Relaxed structures: In0.5625Ga0.4375As/In0.4375Al0.5625As0.75P0.25 on InP(001)

Each layer is strained to the substrate's lattice, and an alloy is one quasirandom cell.

A superlattice of the two layers (Al14As42Ga11In23P6), relaxed in r2SCAN:
96
Lattice="8.3226 0 0 0 8.3226 0 0 0 34.7891" pbc="T T T"
Ga 4.197 4.232 0.719
In 8.293 4.191 0.741
In 4.181 8.248 0.791
In 8.298 8.277 0.836
As 2.183 4.249 2.152
As 6.145 4.184 2.253
As 2.091 8.224 2.354
As 6.226 8.312 2.434
In 2.105 2.141 3.721
Ga 6.21 2.144 3.7
Ga 2.101 6.171 3.688
Ga 6.225 6.188 3.713
As 8.207 2.185 5.147
As 0.003 6.135 5.051
As 4.159 6.146 5.081
As 4.273 2.178 5.196
Ga 4.196 4.201 6.581
Ga 8.285 4.196 6.565
In 4.196 8.286 6.6
In 8.281 8.29 6.592
As 2.079 4.167 7.885
As 6.242 4.267 8.002
As 2.086 0.011 8.11
As 6.228 8.22 8.225
In 2.107 2.163 9.58
In 6.224 2.151 9.584
In 2.104 6.177 9.574
Ga 6.229 6.173 9.574
As 8.218 6.198 10.994
As 0.005 2.113 11.113
As 4.276 6.114 11.088
As 4.166 2.219 11.207
In 4.206 8.294 12.572
In 8.276 8.28 12.572
Ga 4.208 4.205 12.667
In 8.292 4.197 12.665
As 2.179 4.278 14.09
As 2.079 8.213 14.073
As 6.242 0.013 14.211
As 6.159 4.159 14.209
In 2.089 2.067 15.529
Ga 2.101 6.264 15.544
Ga 6.23 2.075 15.601
Ga 6.228 6.256 15.552
As 4.169 6.33 16.926
As 8.32 6.316 16.905
As 4.236 2.003 17.033
As 8.245 2.015 17.031
Al 4.187 8.296 18.398
Al 8.293 8.284 18.405
In 0.009 4.211 18.487
In 4.155 4.2 18.47
As 2.097 8.221 19.728
As 6.22 8.293 19.83
P 2.092 4.259 19.953
As 6.234 4.171 20.053
Al 2.145 6.247 21.246
Al 6.218 2.025 21.271
In 2.104 2.062 21.266
Al 6.181 6.283 21.307
As 0.012 6.349 22.539
P 4.154 6.253 22.638
As 8.214 1.978 22.684
As 4.272 2.075 22.777
Al 4.195 4.253 24.044
Al 4.187 8.238 24.021
Al 8.293 8.272 24.049
In 8.283 4.214 24.07
As 2.084 8.294 25.312
As 6.234 8.181 25.432
As 2.185 4.188 25.46
As 6.131 4.299 25.58
In 2.1 2.024 26.923
In 6.221 2.033 26.928
In 2.091 6.302 27.006
Al 6.226 6.296 27.024
P 8.214 6.347 28.38
P 4.267 6.359 28.396
As 0.004 1.982 28.495
As 4.155 1.973 28.516
In 4.163 4.241 29.846
Al 4.19 8.241 29.845
In -0.001 4.245 29.861
Al 8.287 8.234 29.851
As 2.096 8.165 31.171
P 2.09 4.289 31.311
As 6.217 8.289 31.287
As 6.234 4.164 31.431
In 2.103 2.079 32.606
Al 6.22 2.043 32.69
Al 2.148 6.208 32.695
Al 6.18 6.25 32.726
As 0.001 6.267 33.958
As 8.242 2.041 34.058
As 4.241 2.147 34.148
P 4.169 6.165 34.055
